Relaxed point defects in Mg2SnO4 (P4122)

Each is one defect in a periodic cell, named by the atoms that it adds and removes. Nearby atoms may have rearranged, and its site needn't be the most stable one. Unless it was free, the lattice is the bulk crystal's, which may come from another functional.

Mg in place of one O atom (Mg33O63Sn16, charge +3, atomic moments summing to 0.6 μB), loosely relaxed in r2SCAN:
112
Lattice="6.113 6.113 -8.6356 6.113 -6.113 -8.6356 -6.113 6.113 -8.6356" pbc="T T T"
Mg 4.71 6.112 -23.759
O 6.028 4.554 -23.672
O 4.536 3.182 -21.658
O 4.618 6.066 -21.677
Mg 6.131 4.696 -21.599
Sn 3.097 4.753 -21.56
O 7.688 3.188 -21.512
Mg 4.566 7.647 -20.502
Sn 7.495 2.984 -19.475
O 2.984 4.598 -19.48
O 6.207 4.55 -19.512
O 6.152 1.49 -19.369
O 9.018 1.508 -19.37
O 2.902 1.532 -19.348
O 2.921 7.707 -19.328
Mg 4.625 4.584 -18.322
O 7.661 2.863 -17.406
O 1.556 0.084 -17.287
Mg 0.025 1.415 -17.268
Mg 6.105 1.412 -17.264
Sn 9.136 1.371 -17.29
O 1.548 2.925 -17.327
O 1.521 6.198 -17.319
Sn 3.035 7.548 -17.254
O 1.551 9.038 -17.32
O 4.566 0.066 -17.167
O 10.697 0.108 -17.211
Sn 3.072 1.429 -17.236
O 4.557 2.919 -17.191
O 4.549 6.176 -17.118
Mg 1.5 4.578 -16.176
O -0.077 1.562 -15.216
O 3.219 1.587 -15.157
O 6.043 1.551 -15.169
O 9.309 1.561 -15.213
O -0.147 7.633 -15.176
O 3.153 7.71 -15.161
Mg 4.696 -0.006 -15.088
Sn -1.446 3.034 -15.106
Sn 4.697 3.078 -15.106
Mg -1.454 6.112 -15.087
Mg 4.444 6.182 -15.055
Sn -1.454 9.173 -15.08
O 3.213 -1.557 -14.998
O 6.059 -1.597 -15.007
O 9.297 -1.574 -15.022
O -0.142 4.571 -15.041
O 3.154 4.575 -15.008
Mg 1.535 1.518 -14.039
Mg 7.659 1.58 -14.043
Mg 1.482 7.641 -14.021
O 4.582 -2.942 -13.006
O 4.585 -0.096 -12.976
O -1.628 3.185 -13.05
O 4.545 3.207 -12.994
O -1.624 6.023 -13.031
O 4.546 6.001 -13.028
Sn 3.076 -1.447 -12.919
Mg 6.167 -1.366 -12.947
O 1.573 -0.092 -12.872
O 7.705 -0.005 -12.88
O 1.51 3.17 -12.871
O 7.588 3.236 -12.852
Mg -0.046 4.692 -12.949
Sn 2.997 4.656 -12.929
O 1.501 6.02 -12.882
O 7.698 -2.799 -12.805
Mg 6.001 4.661 -12.736
Mg 4.565 1.529 -11.86
Mg -1.559 7.633 -11.865
Mg 4.574 7.628 -11.85
O 6.307 -1.491 -10.903
O 0.022 4.538 -10.874
O 2.888 4.521 -10.854
O -3.245 4.602 -10.876
Sn 7.612 -3.019 -10.752
Mg 1.389 -0.011 -10.828
Mg 7.585 0.045 -10.8
Sn 1.376 3.039 -10.797
O 6.185 4.609 -10.777
Mg 1.377 6.074 -10.786
O 6.217 -4.532 -10.727
O 2.923 -1.574 -10.741
O 0.052 1.502 -10.697
O 2.88 1.528 -10.704
O 6.165 1.552 -10.684
Sn 7.518 3.063 -10.748
Mg 4.769 -1.487 -9.87
Mg -1.56 4.583 -9.689
Mg 4.541 4.58 -9.676
Mg -0.054 1.414 -8.655
Sn 3.038 1.489 -8.656
O 1.505 2.89 -8.705
O 1.517 6.146 -8.707
O 4.369 -3.017 -8.559
O 1.555 0.004 -8.58
O 4.427 -0.016 -8.567
Mg 6.092 1.404 -8.612
Mg 2.677 -1.675 -8.471
O -1.548 2.9 -8.517
O 4.531 2.903 -8.525
Mg -4.568 4.575 -7.513
Mg 1.527 4.566 -7.547
Mg 1.424 -0.234 -6.609
O 3.04 1.476 -6.551
O 3.055 -1.508 -6.453
O -0.031 1.385 -6.502
Sn -1.435 3.049 -6.45
Mg 1.5 1.793 -5.238
O 1.434 -0.129 -4.559
Sn 3.014 -1.461 -4.3
Mg 1.418 0.014 -2.047

Sn in place of one O atom (Mg32O63Sn17, charge +2), loosely relaxed in r2SCAN:
112
Lattice="6.113 6.113 -8.6356 6.113 -6.113 -8.6356 -6.113 6.113 -8.6356" pbc="T T T"
Mg 4.716 6.102 -23.764
O 6.043 4.549 -23.687
O 4.574 3.173 -21.675
O 4.608 6.044 -21.684
Sn 3.097 4.698 -21.597
Mg 6.129 4.69 -21.605
O 7.678 3.192 -21.499
Mg 4.558 7.628 -20.511
Sn 7.502 3.011 -19.451
O 2.981 4.558 -19.521
O 6.201 4.566 -19.516
O 2.912 1.505 -19.351
O 6.164 1.512 -19.351
O 9.019 1.534 -19.354
O 2.911 7.67 -19.341
Mg 4.6 4.565 -18.34
O 1.534 2.926 -17.367
O 7.704 2.941 -17.373
O 1.513 6.17 -17.354
O 1.56 0.089 -17.301
O 7.641 0.06 -17.338
Mg 0.027 1.418 -17.283
Sn 9.148 1.396 -17.278
O 4.553 2.893 -17.252
Sn 3.013 7.539 -17.265
O 1.535 9.019 -17.331
O 4.555 0.056 -17.169
O 10.696 0.11 -17.211
Sn 3.073 1.444 -17.227
Mg 6.093 1.408 -17.249
O 4.539 6.164 -17.108
Mg 1.479 4.561 -16.189
O -0.054 1.545 -15.215
O 6.064 1.488 -15.183
O 9.331 1.547 -15.205
O 3.235 1.617 -15.158
O -0.121 7.613 -15.201
O 3.089 7.739 -15.177
O 9.317 -1.567 -15.053
Mg 4.689 0.024 -15.085
Sn -1.411 3.018 -15.079
Sn 4.774 3.126 -15.11
Mg -1.454 6.109 -15.073
Sn -1.43 9.163 -15.107
O 6.031 -1.581 -15.027
O 3.192 -1.538 -15.002
O -0.129 4.574 -15.024
O 3.03 4.613 -14.977
Mg 4.295 6.183 -15.025
Mg 7.657 1.538 -14.056
Mg 1.564 1.534 -14.041
Mg 1.459 7.637 -14.002
O 4.554 -2.939 -13.011
Mg 6.17 -1.406 -12.986
O 4.584 -0.11 -12.969
O -1.613 3.175 -13.017
O -1.623 6.025 -13.017
O 4.517 5.997 -13.016
O 7.716 -2.904 -12.884
Sn 3.067 -1.443 -12.92
O 1.568 -0.084 -12.877
O 7.711 -0.056 -12.905
O 4.479 3.195 -12.903
O 7.579 3.213 -12.864
Sn 2.964 4.63 -12.927
Mg -0.052 4.698 -12.929
O 1.463 3.164 -12.848
O 1.487 6.031 -12.846
Mg 5.932 4.624 -12.659
Mg 4.547 1.516 -11.852
Mg -1.552 7.638 -11.856
Mg 4.567 7.629 -11.859
O 6.33 -1.533 -10.962
O -3.24 4.547 -10.853
Sn 7.621 -3.075 -10.812
O 2.946 -1.575 -10.755
Mg 1.378 0.015 -10.849
Mg 7.594 0.007 -10.83
Sn 7.51 3.035 -10.756
Sn 1.362 3.052 -10.779
O 2.861 4.54 -10.833
O 0.014 4.558 -10.849
Mg 1.382 6.09 -10.774
O 6.196 -4.548 -10.727
O 0.029 1.52 -10.698
O 6.169 1.508 -10.702
O 2.87 1.552 -10.701
O 6.176 4.574 -10.726
Mg 4.809 -1.522 -9.916
Mg -1.574 4.581 -9.683
Mg 4.519 4.575 -9.667
O 1.553 0.026 -8.75
Mg -0.079 1.447 -8.664
O 1.49 2.899 -8.684
O 4.421 -3.033 -8.564
O 4.401 -0.063 -8.585
Mg 6.087 1.379 -8.631
Sn 3.027 1.493 -8.647
O 4.551 2.884 -8.561
Mg 2.813 -1.598 -8.491
O -1.585 2.897 -8.535
Mg -4.567 4.577 -7.543
Mg 1.515 4.588 -7.538
Sn 0.877 -0.793 -6.71
O 3.161 1.543 -6.57
O -0.138 1.444 -6.505
Sn -1.471 3.072 -6.462
O 3.171 -1.593 -6.423
Mg 1.547 1.618 -5.345
Sn 3.021 -1.469 -4.274
O 1.437 -0.136 -4.293
Mg 1.417 -0.006 -2.077

Sn in place of one O atom (Mg32O63Sn17, charge +4), loosely relaxed in r2SCAN:
112
Lattice="6.113 6.113 -8.6356 6.113 -6.113 -8.6356 -6.113 6.113 -8.6356" pbc="T T T"
Mg 4.709 6.1 -23.761
O 6.051 4.563 -23.672
O 4.579 3.181 -21.667
O 4.612 6.056 -21.681
Sn 3.103 4.709 -21.593
Mg 6.122 4.688 -21.591
O 7.689 3.199 -21.49
Mg 4.563 7.628 -20.504
Sn 7.497 3.006 -19.453
O 2.986 4.554 -19.514
O 6.206 4.569 -19.483
O 2.911 1.489 -19.355
O 9.01 1.526 -19.357
O 6.144 1.521 -19.338
O 2.915 7.692 -19.344
Mg 4.595 4.581 -18.33
O 1.555 2.913 -17.361
O 7.694 2.941 -17.369
O 1.543 0.071 -17.275
O 7.618 0.068 -17.321
Mg 0.018 1.421 -17.276
Sn 3.052 1.41 -17.255
Sn 9.137 1.39 -17.284
O 1.52 6.175 -17.343
Sn 3.02 7.546 -17.267
O 1.543 9.028 -17.336
O 4.569 0.083 -17.161
O 10.691 0.12 -17.209
Mg 6.102 1.443 -17.247
O 4.54 2.939 -17.133
O 4.533 6.168 -17.11
Mg 1.489 4.562 -16.2
Mg 1.55 10.674 -16.152
Sn 7.02 5.191 -15.329
O -0.075 1.548 -15.22
O 3.147 1.514 -15.158
O 9.307 1.575 -15.209
O -0.112 7.625 -15.199
O 3.109 7.729 -15.171
Mg 4.693 -0.032 -15.093
O 6.016 1.602 -15.147
Sn -1.429 3.013 -15.104
Sn 4.555 2.976 -15.07
Mg -1.452 6.14 -15.083
Sn -1.414 9.18 -15.097
O 3.206 -1.555 -15.001
O 9.322 -1.563 -15.049
O 3.18 4.545 -15.003
O -0.158 4.574 -15.042
Mg 4.356 6.221 -15.038
Mg 1.493 1.491 -14.02
Mg 7.657 1.556 -14.033
Mg 1.467 7.661 -14.007
O -1.627 3.184 -13.053
O 4.571 -2.943 -13.013
Mg 6.177 -1.405 -12.981
O 4.587 -0.1 -12.983
O 4.55 3.212 -13.019
O -1.634 6.023 -13.038
O 4.526 5.995 -13.024
O 7.722 -2.891 -12.877
Sn 3.077 -1.446 -12.921
O 1.567 -0.1 -12.861
O 7.709 -0.047 -12.909
O 1.513 3.163 -12.861
O 7.58 3.24 -12.864
Mg -0.054 4.693 -12.942
Sn 2.973 4.664 -12.903
O 1.487 6.027 -12.876
Mg 5.96 4.659 -12.666
Mg -1.552 7.643 -11.872
Mg 4.571 7.636 -11.85
Mg 4.552 1.509 -11.848
O 6.34 -1.531 -10.961
Mg 1.38 0 -10.856
O 0.02 4.545 -10.867
O -3.26 4.597 -10.874
Sn 7.626 -3.07 -10.814
Mg 7.6 0.013 -10.829
Sn 1.368 3.04 -10.778
Sn 7.511 3.04 -10.757
O 2.884 4.519 -10.839
O 6.18 4.592 -10.753
Mg 1.361 6.094 -10.765
O 6.22 -4.569 -10.739
O 2.939 -1.556 -10.728
O 0.046 1.501 -10.681
O 2.86 1.511 -10.673
O 6.166 1.521 -10.704
Mg 4.828 -1.492 -9.92
Mg -1.564 4.591 -9.682
Mg 4.537 4.585 -9.652
O 1.498 2.883 -8.684
O 4.414 -3.019 -8.566
O 4.392 -0.058 -8.58
Mg -0.081 1.44 -8.642
Mg 6.098 1.394 -8.626
Sn 3.047 1.507 -8.624
O 4.565 2.896 -8.556
Mg 2.836 -1.614 -8.546
O 1.539 -0.018 -8.49
O -1.572 2.904 -8.525
Mg 1.534 4.581 -7.542
O 3.173 1.557 -6.565
O 2.99 -1.528 -6.469
O -0.095 1.386 -6.523
Sn -1.457 3.057 -6.457
O -0.065 4.517 -6.393
Mg 1.552 1.701 -5.403
O 1.413 -0.179 -4.651
Sn 3.026 -1.468 -4.28
Mg 1.408 -0.018 -1.991

Sn in place of one O atom (Mg32O63Sn17, charge +6), loosely relaxed in r2SCAN:
112
Lattice="6.113 6.113 -8.6356 6.113 -6.113 -8.6356 -6.113 6.113 -8.6356" pbc="T T T"
Mg 4.701 6.104 -23.764
O 6.057 4.587 -23.66
O 4.531 3.171 -21.667
O 4.628 6.062 -21.692
Mg 6.131 4.688 -21.584
O 7.691 3.185 -21.511
Sn 3.105 4.768 -21.542
Mg 4.554 7.622 -20.511
Sn 7.471 2.955 -19.487
O 6.199 4.534 -19.497
O 2.992 4.607 -19.46
O 2.893 1.516 -19.361
Sn 1.504 3.106 -19.363
O 2.917 7.714 -19.33
Mg 4.617 4.562 -18.306
O 7.64 2.847 -17.407
O 1.53 0.058 -17.302
Sn 9.116 1.348 -17.293
Sn 3.047 1.373 -17.276
Mg 6.095 1.418 -17.259
O 1.557 2.897 -17.313
O 1.518 6.183 -17.301
Sn 3.024 7.531 -17.267
O 1.55 9.026 -17.301
O 4.572 0.056 -17.152
O 10.683 0.102 -17.204
Mg 0.003 7.52 -17.236
O 4.531 2.914 -17.11
O 4.563 6.168 -17.097
Mg 1.507 4.551 -16.184
O 3.108 1.433 -15.165
O -0.068 1.517 -15.236
O 9.302 1.57 -15.216
O -0.17 7.637 -15.172
O 3.137 7.716 -15.166
Mg 4.7 -0.059 -15.096
O 6.005 1.601 -15.137
Sn 4.474 2.881 -15.061
Sn -1.406 2.976 -15.128
O -0.156 4.551 -15.059
Mg -1.405 6.103 -15.099
Mg 4.37 6.204 -15.06
Sn -1.396 9.228 -15.07
O 3.186 -1.537 -14.992
O 3.23 4.528 -15.017
Mg 1.472 1.455 -14.018
Mg 7.66 1.586 -14.04
Mg 1.467 7.654 -14.012
O -1.611 3.158 -13.079
O -1.657 6.003 -13.07
O 4.574 5.982 -13.062
O 4.585 -2.969 -13.032
O 4.588 -0.109 -12.997
O 4.583 3.207 -13.045
Mg -0.034 4.681 -12.973
Sn 3.075 -1.453 -12.895
Mg 6.174 -1.355 -12.933
O 1.566 -0.117 -12.856
O 7.709 0.01 -12.882
O 1.54 3.161 -12.908
O 7.584 3.267 -12.853
Sn -3.051 4.587 -12.864
Sn 2.999 4.67 -12.916
O 1.5 6.013 -12.908
O 7.703 -2.741 -12.76
Mg 5.983 4.636 -12.669
Mg 4.586 1.503 -11.874
Mg -1.575 7.626 -11.881
Mg 4.561 7.626 -11.84
O 6.315 -1.479 -10.897
Mg 1.368 -0.029 -10.874
O 0.012 4.52 -10.905
O 2.893 4.499 -10.86
O 6.225 -4.537 -10.751
Mg 7.587 0.044 -10.804
Sn 1.367 3.029 -10.838
O -3.255 4.605 -10.848
O 6.181 4.605 -10.755
Mg 1.35 6.065 -10.779
O 2.928 -1.586 -10.725
O 0.052 1.489 -10.727
O 2.876 1.508 -10.747
O 6.153 1.55 -10.669
Sn 7.506 3.057 -10.719
O 0.007 7.586 -10.731
O 2.884 7.597 -10.736
Mg 4.795 -1.477 -9.869
Mg -1.543 4.583 -9.687
Mg 4.536 4.595 -9.665
Mg 6.123 -4.712 -8.651
Mg -0.108 1.456 -8.734
Sn 3.094 1.541 -8.74
O 1.506 2.846 -8.728
O 1.49 6.132 -8.697
O 4.376 -3.025 -8.561
Mg 2.721 -1.751 -8.589
O 1.534 -0.051 -8.622
O 4.385 -0.017 -8.548
O -1.553 2.89 -8.51
O 4.552 2.918 -8.502
Mg 1.533 4.544 -7.563
Mg -4.571 4.582 -7.516
Sn 1.522 -0.134 -6.633
O 2.905 1.393 -6.582
O 2.969 -1.524 -6.486
O 0.008 1.264 -6.534
Sn -1.531 3.095 -6.464
O -0.043 4.442 -6.374
O 3.178 4.497 -6.385
Mg 1.41 1.946 -5.215
O 1.409 -0.14 -4.608
Mg 1.398 0.007 -2.005

Sn in place of one O atom (Mg32O63Sn17, charge -2), loosely relaxed in r2SCAN:
112
Lattice="6.113 6.113 -8.6356 6.113 -6.113 -8.6356 -6.113 6.113 -8.6356" pbc="T T T"
Mg 4.654 6.09 -23.793
O 6.044 4.572 -23.673
O 4.573 3.187 -21.67
Mg 6.116 4.597 -21.57
Sn 3.091 4.689 -21.58
O 4.629 6.088 -21.644
O 7.711 3.185 -21.548
Mg 4.407 7.653 -20.413
Sn 7.591 3.06 -19.471
O 6.198 4.538 -19.495
O 2.946 4.581 -19.522
O 2.939 1.547 -19.388
O 6.253 1.538 -19.429
O 9.074 1.562 -19.382
O 2.842 7.648 -19.31
Mg 4.601 4.569 -18.363
O 7.735 2.938 -17.397
O 1.416 3.005 -17.431
Mg 0.05 1.414 -17.27
Sn 3.122 1.359 -17.325
Mg 6.168 1.429 -17.349
Sn 9.194 1.432 -17.305
O 4.766 2.939 -17.331
O 1.515 6.167 -17.333
O 1.541 9.032 -17.323
O 10.697 0.073 -17.218
O 4.586 6.202 -17.244
Sn 3.024 7.512 -17.237
Mg 1.542 4.524 -16.153
Mg 7.647 4.563 -16.227
O 6.26 1.496 -15.29
Mg 4.929 -0.04 -15.208
O 9.288 1.561 -15.221
Sn 4.803 3.019 -15.185
Sn -1.467 3.083 -15.161
O -0.075 7.648 -15.181
O 3.208 7.672 -15.19
O -0.229 1.514 -15.141
Mg -1.424 6.115 -15.108
Mg 4.699 6.105 -15.108
Sn -1.409 9.173 -15.122
O 9.326 -1.544 -15.032
O -0.113 4.582 -15.028
O 6.083 4.581 -15.036
O 3.168 4.793 -15.042
Sn 2.688 1.551 -14.745
Mg 7.704 1.53 -14.031
Mg 1.564 7.63 -14.04
Mg 0.553 1.49 -13.28
O 4.584 -2.904 -13.045
Sn 3.077 -1.353 -13.011
Mg 6.151 -1.448 -12.959
O 4.679 -0.095 -13
O -1.538 3.131 -13.034
Sn 3.076 4.681 -12.998
O -1.556 6.031 -13.026
O 4.59 6.082 -13.029
O 7.708 -2.925 -12.885
O 7.707 -0.069 -12.879
O 7.697 3.167 -12.857
O 4.633 3.32 -12.856
Sn -3.054 4.663 -12.95
Mg 0.009 4.739 -12.938
Mg 6.098 4.717 -12.941
O 1.555 6.057 -12.871
O 1.447 3.288 -12.775
O 1.438 -0.184 -12.738
Mg 4.569 1.574 -11.915
Mg -1.505 7.638 -11.862
O 2.961 -1.547 -10.898
O 6.193 -1.521 -10.92
O 0.09 1.557 -10.919
O -3.17 4.509 -10.886
O 2.932 4.602 -10.861
O 6.208 4.592 -10.875
O 6.187 -4.567 -10.777
Sn 7.537 -3.049 -10.799
Mg 1.431 -0.045 -10.759
Mg 7.504 -0.003 -10.786
Sn 1.45 3.125 -10.752
Sn 7.505 3.065 -10.765
O 0.067 4.604 -10.837
Mg 1.457 6.122 -10.825
O 6.16 1.546 -10.709
O 2.91 1.567 -10.714
Mg 4.613 -1.535 -9.752
Mg 4.599 4.599 -9.755
Mg -1.527 4.533 -9.727
O -4.628 6.1 -8.85
O 1.599 6.174 -8.762
O 1.528 0.083 -8.722
Sn 3.06 1.423 -8.652
O 1.535 2.908 -8.702
O -1.39 6.123 -8.655
O 4.556 -3.18 -8.592
O 4.562 0.065 -8.562
Mg -0.009 1.416 -8.642
Mg 6.114 1.404 -8.635
O -1.536 2.868 -8.596
O 4.551 2.929 -8.567
Mg -4.56 4.63 -7.565
Mg 1.573 4.601 -7.584
O -0.05 1.517 -6.566
O 3.199 1.563 -6.568
Sn -1.402 3.033 -6.48
O 3.17 -1.546 -6.399
O -2.864 4.517 -6.449
O 0.015 4.505 -6.405
Mg 1.544 1.527 -5.398
O 1.562 -0.085 -4.257
Mg -1.523 1.56 -3.27
Mg 1.408 0.017 -2.194

Sn in place of one O atom (Mg32O63Sn17, charge +3, atomic moments summing to 0.8 μB), loosely relaxed in r2SCAN:
112
Lattice="6.113 6.113 -8.6356 6.113 -6.113 -8.6356 -6.113 6.113 -8.6356" pbc="T T T"
Mg 4.713 6.104 -23.762
O 6.046 4.557 -23.679
O 4.575 3.178 -21.669
O 4.611 6.052 -21.682
Sn 3.103 4.707 -21.593
Mg 6.127 4.692 -21.597
O 7.684 3.196 -21.493
Mg 4.562 7.63 -20.508
Sn 7.497 3.007 -19.452
O 2.986 4.554 -19.516
O 6.204 4.567 -19.499
O 2.908 1.493 -19.354
O 9.015 1.531 -19.357
O 6.153 1.515 -19.345
O 2.915 7.685 -19.34
Mg 4.599 4.57 -18.331
O 1.544 2.918 -17.362
O 7.698 2.938 -17.374
O 1.553 0.081 -17.289
O 7.629 0.063 -17.332
Mg 0.023 1.421 -17.278
Sn 9.14 1.393 -17.282
O 1.518 6.173 -17.347
Sn 3.019 7.54 -17.263
O 1.542 9.023 -17.335
O 4.559 0.065 -17.166
O 10.693 0.117 -17.211
Sn 3.065 1.429 -17.238
Mg 6.095 1.422 -17.246
O 4.545 2.912 -17.192
O 4.538 6.165 -17.108
Mg 1.485 4.561 -16.191
O 6.038 1.527 -15.164
O -0.067 1.554 -15.216
O 3.197 1.571 -15.154
O 9.317 1.565 -15.209
O -0.118 7.622 -15.198
O 3.103 7.732 -15.172
Mg 4.691 -0.008 -15.089
Sn -1.427 3.021 -15.097
Sn 4.664 3.05 -15.081
Mg -1.459 6.129 -15.079
Sn -1.422 9.173 -15.1
O 9.319 -1.564 -15.05
O 3.2 -1.549 -15.002
O -0.151 4.577 -15.037
O 3.098 4.576 -14.989
Mg 4.331 6.2 -15.033
Mg 1.53 1.514 -14.029
Mg 7.655 1.544 -14.046
Mg 1.464 7.65 -14.005
O 4.564 -2.943 -13.011
Mg 6.175 -1.405 -12.983
O 4.587 -0.109 -12.972
O -1.625 3.182 -13.039
O -1.63 6.023 -13.027
O 4.52 5.99 -13.022
O 7.722 -2.894 -12.875
Sn 3.072 -1.446 -12.92
O 1.57 -0.091 -12.864
O 7.712 -0.051 -12.905
O 1.48 3.166 -12.855
O 4.499 3.192 -12.946
O 7.58 3.223 -12.863
Sn 2.965 4.645 -12.917
Mg -0.053 4.697 -12.938
O 1.487 6.03 -12.863
Mg 5.939 4.629 -12.666
Mg -1.553 7.639 -11.863
Mg 4.57 7.629 -11.857
Mg 4.547 1.508 -11.846
O 6.338 -1.533 -10.961
O -3.253 4.574 -10.866
O 0.013 4.551 -10.86
Sn 7.624 -3.073 -10.808
Mg 1.381 0.007 -10.84
Mg 7.6 0.009 -10.828
Sn 1.362 3.047 -10.781
Sn 7.508 3.035 -10.757
O 2.869 4.532 -10.837
Mg 1.37 6.091 -10.771
O 6.21 -4.561 -10.735
O 2.945 -1.566 -10.74
O 0.036 1.511 -10.688
O 2.866 1.535 -10.687
O 6.168 1.513 -10.7
O 6.179 4.583 -10.744
Mg 4.824 -1.504 -9.918
Mg -1.57 4.585 -9.682
Mg 4.527 4.583 -9.662
Mg -0.074 1.44 -8.65
O 1.498 2.895 -8.688
O 4.415 -3.023 -8.567
O 4.404 -0.057 -8.585
O 1.559 0.015 -8.636
Mg 6.095 1.386 -8.625
Sn 3.041 1.502 -8.635
O 4.559 2.894 -8.558
Mg 2.82 -1.605 -8.535
O -1.577 2.899 -8.528
Mg -4.565 4.569 -7.529
Mg 1.525 4.584 -7.542
Sn 0.909 -0.857 -6.699
O 3.162 1.551 -6.569
O 3.07 -1.545 -6.451
O -0.108 1.415 -6.514
Sn -1.461 3.061 -6.457
O -0.071 4.521 -6.391
Mg 1.549 1.672 -5.374
O 1.42 -0.165 -4.501
Sn 3.023 -1.468 -4.278
Mg 1.411 -0.014 -2.032

Sn in place of one O atom (Mg32O63Sn17, charge +5, atomic moments summing to 0.7 μB), loosely relaxed in r2SCAN:
112
Lattice="6.113 6.113 -8.6356 6.113 -6.113 -8.6356 -6.113 6.113 -8.6356" pbc="T T T"
Mg 4.703 6.11 -23.764
O 6.056 4.581 -23.669
O 4.531 3.161 -21.68
O 4.619 6.054 -21.692
Sn 3.098 4.75 -21.559
Mg 6.13 4.689 -21.587
O 7.683 3.186 -21.514
Mg 4.556 7.626 -20.511
Sn 7.488 2.972 -19.482
O 6.196 4.538 -19.505
O 2.993 4.594 -19.479
O 2.904 1.522 -19.36
O 6.138 1.489 -19.358
O 9.008 1.494 -19.373
Sn 1.505 3.092 -19.387
O 2.917 7.708 -19.331
Mg 4.617 4.579 -18.31
O 7.665 2.871 -17.404
O 1.539 0.065 -17.308
Mg 0.017 1.404 -17.283
Sn 3.051 1.39 -17.273
Mg 6.107 1.431 -17.256
Sn 9.13 1.361 -17.296
O 1.559 2.908 -17.327
O 1.519 6.179 -17.311
Sn 3.015 7.543 -17.262
O 1.531 9.023 -17.302
O 4.576 0.072 -17.16
O 10.688 0.098 -17.204
O 4.54 2.928 -17.123
O 4.556 6.185 -17.103
Mg 1.499 4.556 -16.182
O -0.074 1.535 -15.23
O 3.13 1.472 -15.169
O 9.305 1.562 -15.216
O -0.184 7.616 -15.177
O 3.133 7.716 -15.165
Mg 4.695 -0.044 -15.097
O 6.014 1.606 -15.143
Sn 4.514 2.924 -15.071
Sn -1.425 2.998 -15.118
O -0.157 4.561 -15.053
Mg -1.474 6.095 -15.094
Mg 4.387 6.205 -15.057
Sn -1.394 9.215 -15.084
O 3.197 -1.548 -14.998
O 3.22 4.538 -15.014
Mg 1.485 1.473 -14.023
Mg 7.661 1.589 -14.038
Mg 1.462 7.649 -14.02
O -1.609 3.163 -13.064
O 4.568 5.987 -13.051
O 4.576 -2.951 -13.019
Mg 6.171 -1.365 -12.952
O 4.583 -0.1 -12.993
O 4.579 3.211 -13.041
Mg -0.032 4.688 -12.967
O -1.629 6.011 -13.042
Sn 3.073 -1.449 -12.91
O 1.564 -0.109 -12.86
O 7.71 -0.002 -12.893
O 1.54 3.165 -12.896
Sn -3.048 4.615 -12.869
Sn 3.002 4.67 -12.912
O 1.507 6.018 -12.901
O 7.701 -2.784 -12.799
O 7.594 3.265 -12.849
Mg 5.992 4.644 -12.68
Mg 4.57 1.508 -11.862
Mg -1.558 7.628 -11.872
Mg 4.57 7.63 -11.849
O 6.325 -1.487 -10.918
Mg 1.369 -0.022 -10.86
O 0.024 4.529 -10.892
O 2.898 4.508 -10.855
Mg 7.593 0.041 -10.81
Sn 1.377 3.033 -10.822
O -3.249 4.596 -10.844
O 6.178 4.597 -10.755
Mg 1.361 6.073 -10.778
O 6.219 -4.534 -10.738
O 2.931 -1.584 -10.738
O 0.049 1.5 -10.723
O 2.874 1.515 -10.715
O 6.157 1.544 -10.682
Sn 7.51 3.054 -10.723
Mg 4.799 -1.497 -9.892
Mg -1.543 4.588 -9.686
Mg 4.535 4.578 -9.659
Mg -0.102 1.469 -8.717
Sn 3.041 1.491 -8.68
O 1.496 2.863 -8.719
O 1.502 6.147 -8.696
O 4.386 -3.029 -8.566
Mg 2.749 -1.706 -8.566
O 1.526 -0.035 -8.635
O 4.39 -0.044 -8.574
Mg 6.088 1.376 -8.615
O -1.566 2.903 -8.511
O 4.522 2.886 -8.502
Mg 1.523 4.551 -7.563
Mg -4.561 4.581 -7.524
Sn 1.255 -0.373 -6.62
O 2.877 1.276 -6.596
O 3.015 -1.527 -6.458
O -0.026 1.372 -6.509
Sn -1.488 3.078 -6.453
O -0.056 4.491 -6.383
O 3.18 4.488 -6.396
Mg 1.518 1.851 -5.251
O 1.452 -0.112 -4.517
Mg 1.402 0.01 -2.036
